Relaxed structures: Fm-3m Ag(100) on C2/m In2Si2O7(110)

12 cells of Ag(100) on 4 of In2Si2O7(110), with [01-2] along [001]; the film is strained by +4.1% and −2.6% in the plane and −1.0% along its normal. The learned potential PET-MAD placed the film on the substrate, for up to three pairs of terminations. DFT then relaxed up to 6 Å on each side of the interface, with the rest of the substrate held and the rest of the film rigid, and the same atoms of each slab alone.

The interface (Ag72In32O112Si32), relaxed in r2SCAN+rVV10:
248
Lattice="-9.4083 0 0 -3.2356 -10.7839 0 0 0 46.08" pbc="T T F"
O -8.358 -8.148 7.123
O -3.654 -8.148 7.123
O -9.093 -2.756 7.123
O -4.389 -2.756 7.123
O -9.998 -10.407 7.345
O -5.294 -10.407 7.345
O -10.733 -5.015 7.345
O -6.028 -5.015 7.345
In -6.969 -6.784 7.809
In -2.265 -6.784 7.809
In -7.703 -1.392 7.809
In -2.999 -1.392 7.809
Si -9.255 -9.142 8.062
Si -4.551 -9.142 8.062
Si -9.989 -3.75 8.062
Si -5.285 -3.75 8.062
O -10.356 -8.143 8.816
O -5.652 -8.143 8.816
O -6.386 -2.751 8.816
O -1.682 -2.751 8.816
O -8.292 -9.728 9.244
O -3.588 -9.728 9.244
O -9.026 -4.336 9.244
O -4.322 -4.336 9.244
O -7.629 -6.52 9.768
O -2.924 -6.52 9.768
O -8.363 -1.128 9.768
O -3.659 -1.128 9.768
Si -12.474 -10.703 10.424
Si -7.77 -10.703 10.424
Si -8.504 -5.311 10.424
Si -3.8 -5.311 10.424
In -10.878 -7.795 10.881
In -6.174 -7.795 10.881
In -6.908 -2.403 10.881
In -2.204 -2.403 10.881
O -9.773 -5.959 11.21
O -5.069 -5.959 11.21
O -5.803 -0.567 11.21
O -1.099 -0.567 11.21
O -11.577 -9.734 11.384
O -6.873 -9.734 11.384
O -7.608 -4.342 11.384
O -2.903 -4.342 11.384
O -9.458 -8.551 12.434
O -4.754 -8.551 12.434
O -7.341 -6.871 12.44
O -2.637 -6.871 12.44
O -10.192 -3.159 12.434
O -5.488 -3.159 12.434
O -8.075 -1.479 12.44
O -3.371 -1.479 12.44
In -10.143 -10.509 12.869
In -5.438 -10.509 12.869
In -10.877 -5.117 12.869
In -6.173 -5.117 12.869
Si -8.536 -7.532 13.319
Si -3.831 -7.532 13.319
Si -9.27 -2.14 13.319
Si -4.566 -2.14 13.319
O -9.458 -6.399 14.052
O -4.754 -6.399 14.052
O -5.488 -1.007 14.052
O -0.784 -1.007 14.052
O -7.79 -8.39 14.461
O -3.086 -8.39 14.461
O -8.525 -2.998 14.461
O -3.821 -2.998 14.461
O -10.827 -10.382 14.871
O -6.123 -10.382 14.871
O -6.857 -4.99 14.871
O -2.153 -4.99 14.871
Si -11.75 -9.249 15.603
Si -7.045 -9.249 15.603
Si -7.78 -3.857 15.603
Si -3.076 -3.857 15.603
In -10.143 -6.272 16.054
In -5.438 -6.272 16.054
In -6.173 -0.88 16.054
In -1.468 -0.88 16.054
O -8.24 -9.909 16.482
O -3.536 -9.909 16.482
O -10.827 -8.23 16.488
O -6.123 -8.23 16.488
O -8.974 -4.517 16.482
O -4.27 -4.517 16.482
O -6.857 -2.838 16.488
O -2.153 -2.838 16.488
O -10.577 -10.764 17.62
O -5.873 -10.764 17.62
O -8.724 -7.051 17.613
O -4.019 -7.051 17.613
O -6.607 -5.372 17.62
O -1.903 -5.372 17.62
O -9.458 -1.66 17.613
O -4.754 -1.66 17.613
In -9.408 -9.01 18.048
In -4.704 -9.01 18.048
In -10.143 -3.618 18.048
In -5.438 -3.618 18.048
Si -7.801 -6.033 18.499
Si -3.097 -6.033 18.499
Si -8.536 -0.641 18.499
Si -3.831 -0.641 18.499
O -7.989 -10.291 19.231
O -3.285 -10.291 19.231
O -8.723 -4.899 19.231
O -4.019 -4.899 19.231
O -7.056 -6.891 19.641
O -2.352 -6.891 19.641
O -7.79 -1.499 19.641
O -3.086 -1.499 19.641
O -10.093 -8.883 20.05
O -5.389 -8.883 20.05
O -6.123 -3.491 20.05
O -1.419 -3.491 20.05
Si -11.015 -7.749 20.783
Si -6.311 -7.749 20.783
Si -7.045 -2.357 20.783
Si -2.341 -2.357 20.783
In -8.674 -10.165 21.233
In -3.97 -10.165 21.233
In -9.408 -4.773 21.233
In -4.704 -4.773 21.233
O -7.506 -8.41 21.662
O -2.801 -8.41 21.662
O -10.093 -6.731 21.668
O -5.389 -6.731 21.668
O -8.24 -3.018 21.662
O -3.536 -3.018 21.662
O -6.123 -1.339 21.668
O -1.419 -1.339 21.668
O -7.992 -5.527 22.72
O -3.286 -5.526 22.734
O -8.708 -0.139 22.691
O -4.024 -0.131 22.728
O -9.796 -9.285 22.864
O -5.087 -9.318 22.892
O -10.529 -3.897 22.857
O -5.84 -3.898 22.875
In -8.634 -7.494 23.225
In -3.947 -7.496 23.198
In -9.37 -2.098 23.214
In -4.671 -2.103 23.201
Si -11.05 -9.951 23.656
Si -6.356 -9.951 23.692
Si -2.365 -4.552 23.674
Si -7.103 -4.542 23.68
O -11.934 -8.791 24.388
O -7.203 -8.764 24.42
O -7.99 -3.396 24.431
O -3.217 -3.364 24.393
O -6.531 -5.565 24.795
O -1.766 -5.561 24.789
O -7.239 -0.195 24.763
O -2.593 -0.203 24.828
O -9.166 -7.206 25.247
O -4.527 -7.21 25.209
O -5.224 -1.823 25.208
O -9.878 -1.716 25.221
Si -10.254 -6.204 25.949
Si -5.535 -6.124 25.926
Si -6.273 -0.775 25.917
Si -1.578 -0.76 25.95
In -7.851 -8.48 26.448
In -3.247 -8.476 26.357
In -3.916 -3.05 26.377
In -8.69 -3.078 26.456
O -4.693 -4.96 26.647
O -8.727 -10.397 26.711
O -4.161 -10.3 26.765
O -9.536 -5.051 26.841
O -11.199 -7.097 26.917
O -6.419 -6.955 27.011
O -2.365 -1.74 26.985
O -7.17 -1.634 26.96
Ag -8.096 -5.997 28.799
Ag -6.129 -9.598 28.908
Ag -1.623 -5.105 28.884
Ag -10.135 -2.436 28.888
Ag -3.185 -10.507 28.957
Ag -8.931 -8.672 29.015
Ag -5.122 -6.977 28.957
Ag -4.467 -4.2 28.982
Ag -7.301 -3.306 28.974
Ag -3.733 -1.5 28.961
Ag -6.524 -0.553 28.976
Ag -2.372 -7.852 29.082
Ag -4.247 -8.724 30.948
Ag -7.083 -7.781 30.916
Ag -9.925 -6.878 30.945
Ag -6.3 -5.12 30.912
Ag -9.146 -4.221 30.882
Ag -2.581 -3.324 30.899
Ag -5.483 -2.411 30.948
Ag -8.372 -1.504 30.939
Ag -1.819 -0.625 30.91
Ag -7.89 -10.505 30.959
Ag -10.754 -9.618 30.986
Ag -3.406 -5.999 30.952
Ag -5.253 -6.908 32.947
Ag -1.571 -5.1 32.945
Ag -7.317 -3.31 32.942
Ag -0.774 -2.422 32.941
Ag -3.213 -10.5 32.968
Ag -6.065 -9.595 32.953
Ag -8.923 -8.699 32.961
Ag -2.378 -7.807 32.961
Ag -8.11 -6.001 32.959
Ag -4.455 -4.208 32.956
Ag -3.619 -1.532 32.956
Ag -6.501 -0.624 32.959
Ag -7.899 -10.502 34.973
Ag -10.766 -9.603 34.973
Ag -4.224 -8.704 34.973
Ag -7.09 -7.805 34.973
Ag -9.957 -6.907 34.973
Ag -3.415 -6.008 34.973
Ag -6.281 -5.109 34.973
Ag -9.148 -4.211 34.973
Ag -2.606 -3.312 34.973
Ag -5.473 -2.414 34.973
Ag -8.339 -1.515 34.973
Ag -1.797 -0.616 34.973
Ag -3.198 -10.506 37
Ag -6.065 -9.607 37
Ag -8.931 -8.709 37
Ag -2.389 -7.81 37
Ag -5.256 -6.912 37
Ag -8.122 -6.013 37
Ag -1.58 -5.114 37
Ag -4.447 -4.216 37
Ag -7.313 -3.317 37
Ag -0.771 -2.418 37
Ag -3.638 -1.52 37
Ag -6.504 -0.621 37
Ag -7.904 -10.504 38.982
Ag -10.77 -9.605 38.982
Ag -4.229 -8.707 38.982
Ag -7.095 -7.808 38.982
Ag -9.961 -6.91 38.982
Ag -3.42 -6.011 38.982
Ag -6.286 -5.112 38.982
Ag -9.152 -4.214 38.982
Ag -2.611 -3.315 38.982
Ag -5.477 -2.416 38.982
Ag -8.344 -1.518 38.982
Ag -1.802 -0.619 38.982

The strained slab of Fm-3m Ag(100) alone (Ag72), relaxed in r2SCAN+rVV10:
72
Lattice="-9.4083 0 0 -3.2356 -10.7839 0 0 0 23.04" pbc="T T F"
Ag -3.186 -10.501 6.501
Ag -6.053 -9.602 6.501
Ag -8.919 -8.704 6.501
Ag -2.377 -7.805 6.501
Ag -5.244 -6.906 6.501
Ag -8.11 -6.008 6.501
Ag -1.569 -5.109 6.501
Ag -4.435 -4.21 6.501
Ag -7.301 -3.312 6.501
Ag -0.76 -2.413 6.501
Ag -3.626 -1.514 6.501
Ag -6.493 -0.616 6.501
Ag -7.889 -10.502 8.483
Ag -10.755 -9.604 8.483
Ag -4.213 -8.705 8.483
Ag -7.08 -7.806 8.483
Ag -9.946 -6.908 8.483
Ag -3.405 -6.009 8.483
Ag -6.271 -5.11 8.483
Ag -9.137 -4.212 8.483
Ag -2.596 -3.313 8.483
Ag -5.462 -2.414 8.483
Ag -8.329 -1.516 8.483
Ag -1.787 -0.617 8.483
Ag -3.184 -10.502 10.51
Ag -6.05 -9.603 10.51
Ag -8.917 -8.705 10.51
Ag -2.375 -7.806 10.51
Ag -5.242 -6.907 10.51
Ag -8.108 -6.009 10.51
Ag -1.566 -5.11 10.51
Ag -4.433 -4.211 10.51
Ag -7.299 -3.313 10.51
Ag -0.757 -2.414 10.51
Ag -3.624 -1.515 10.51
Ag -6.49 -0.617 10.51
Ag -7.887 -10.501 12.53
Ag -10.754 -9.603 12.53
Ag -4.212 -8.704 12.53
Ag -7.078 -7.805 12.53
Ag -9.945 -6.907 12.53
Ag -3.403 -6.008 12.53
Ag -6.269 -5.109 12.53
Ag -9.136 -4.211 12.53
Ag -2.594 -3.312 12.53
Ag -5.461 -2.413 12.53
Ag -8.327 -1.515 12.53
Ag -1.785 -0.616 12.53
Ag -3.186 -10.506 14.557
Ag -6.053 -9.607 14.557
Ag -8.919 -8.709 14.557
Ag -2.377 -7.81 14.557
Ag -5.244 -6.911 14.557
Ag -8.11 -6.013 14.557
Ag -1.568 -5.114 14.557
Ag -4.435 -4.215 14.557
Ag -7.301 -3.317 14.557
Ag -0.759 -2.418 14.557
Ag -3.626 -1.519 14.557
Ag -6.492 -0.621 14.557
Ag -7.892 -10.504 16.539
Ag -10.758 -9.605 16.539
Ag -4.217 -8.707 16.539
Ag -7.083 -7.808 16.539
Ag -9.949 -6.909 16.539
Ag -3.408 -6.011 16.539
Ag -6.274 -5.112 16.539
Ag -9.14 -4.213 16.539
Ag -2.599 -3.315 16.539
Ag -5.465 -2.416 16.539
Ag -8.332 -1.517 16.539
Ag -1.79 -0.619 16.539
